Relaxed structures: R-3m RbErO2(0001) on Fd-3m ZnAl2S4(111)

8 cells of RbErO2(0001) on 2 of ZnAl2S4(111), with [1-210] along [1-10]; the film is strained by +3.0% and +3.0% in the plane and −1.9% along its normal. The learned potential PET-MAD placed the film on the substrate, for up to three pairs of terminations. DFT then relaxed up to 6 Å on each side of the interface, with the rest of the substrate held and the rest of the film rigid, and the same atoms of each slab alone.

The strained slab of R-3m RbErO2(0001) alone (24 Er, 48 O and 24 Rb atoms), relaxed in r2SCAN+rVV10:
96
Lattice="-3.5291 6.1126 0 -10.5874 -6.1126 0 0 0 32" pbc="T T F"
Rb -12.2 -3.186 6.757
Rb -10.44 -0.127 6.757
Rb -3.38 -0.129 6.757
Rb -8.669 2.925 6.757
O -12.243 -1.124 8.505
O -5.184 -1.124 8.504
O -10.478 1.933 8.504
O -3.419 1.933 8.504
O -10.599 -4.11 8.626
O -8.835 -1.053 8.626
O -7.069 2.003 8.626
O -5.305 5.059 8.626
Er -7.042 -2.089 9.577
Er -12.336 0.968 9.579
Er -5.277 0.968 9.578
Er -3.513 4.024 9.578
Er -10.535 -2.109 9.711
Er -8.771 0.947 9.712
Er -1.713 0.947 9.711
Er -7.006 4.003 9.712
O -8.749 -3.141 10.712
O -14.043 -0.084 10.712
O -6.984 -0.085 10.712
O -5.22 2.972 10.712
O -10.577 -0.048 10.769
O -3.518 -0.048 10.769
O -8.812 3.008 10.769
O -1.754 3.008 10.769
Rb -10.547 -4.138 12.83
Rb -12.312 -1.082 12.83
Rb -8.783 -1.082 12.83
Rb -5.254 -1.082 12.83
Rb -10.547 1.975 12.83
Rb -7.018 1.975 12.83
Rb -3.489 1.975 12.83
Rb -5.254 5.031 12.83
O -10.547 -2.101 14.912
O -7.018 -2.101 14.912
O -12.312 0.956 14.912
O -8.782 0.956 14.912
O -5.253 0.956 14.912
O -1.724 0.956 14.912
O -7.018 4.012 14.912
O -3.489 4.012 14.912
Er -12.312 -3.119 16.003
Er -8.783 -3.119 16.003
Er -14.076 -0.063 16.003
Er -10.547 -0.063 16.003
Er -7.018 -0.063 16.003
Er -3.489 -0.063 16.003
Er -8.783 2.993 16.003
Er -5.253 2.993 16.003
O -10.547 -4.138 17.093
O -12.312 -1.082 17.093
O -8.782 -1.082 17.093
O -5.253 -1.082 17.093
O -10.547 1.974 17.093
O -7.018 1.974 17.093
O -3.489 1.974 17.093
O -5.253 5.031 17.093
Rb -10.547 -2.1 19.176
Rb -7.018 -2.1 19.176
Rb -12.312 0.956 19.176
Rb -8.783 0.956 19.176
Rb -5.254 0.956 19.176
Rb -1.725 0.956 19.176
Rb -7.018 4.012 19.176
Rb -3.489 4.012 19.176
O -12.279 -3.13 21.216
O -10.515 -0.073 21.216
O -3.457 -0.073 21.216
O -8.75 2.983 21.216
O -8.811 -3.096 21.267
O -7.046 -0.039 21.267
O -5.282 3.017 21.267
O -3.517 6.073 21.267
Er -12.319 -1.069 22.32
Er -5.261 -1.069 22.32
Er -10.554 1.987 22.32
Er -3.496 1.987 22.32
Er -10.527 -4.139 22.457
Er -8.762 -1.083 22.457
Er -6.998 1.973 22.457
Er -5.233 5.029 22.457
O -6.967 -2.123 23.424
O -12.261 0.934 23.424
O -5.202 0.934 23.424
O -3.438 3.99 23.424
O -10.61 -2.059 23.538
O -8.845 0.997 23.538
O -1.787 0.997 23.538
O -7.08 4.054 23.538
Rb -5.374 -3.048 25.359
Rb -10.667 0.009 25.359
Rb -3.609 0.009 25.359
Rb -1.845 3.065 25.359
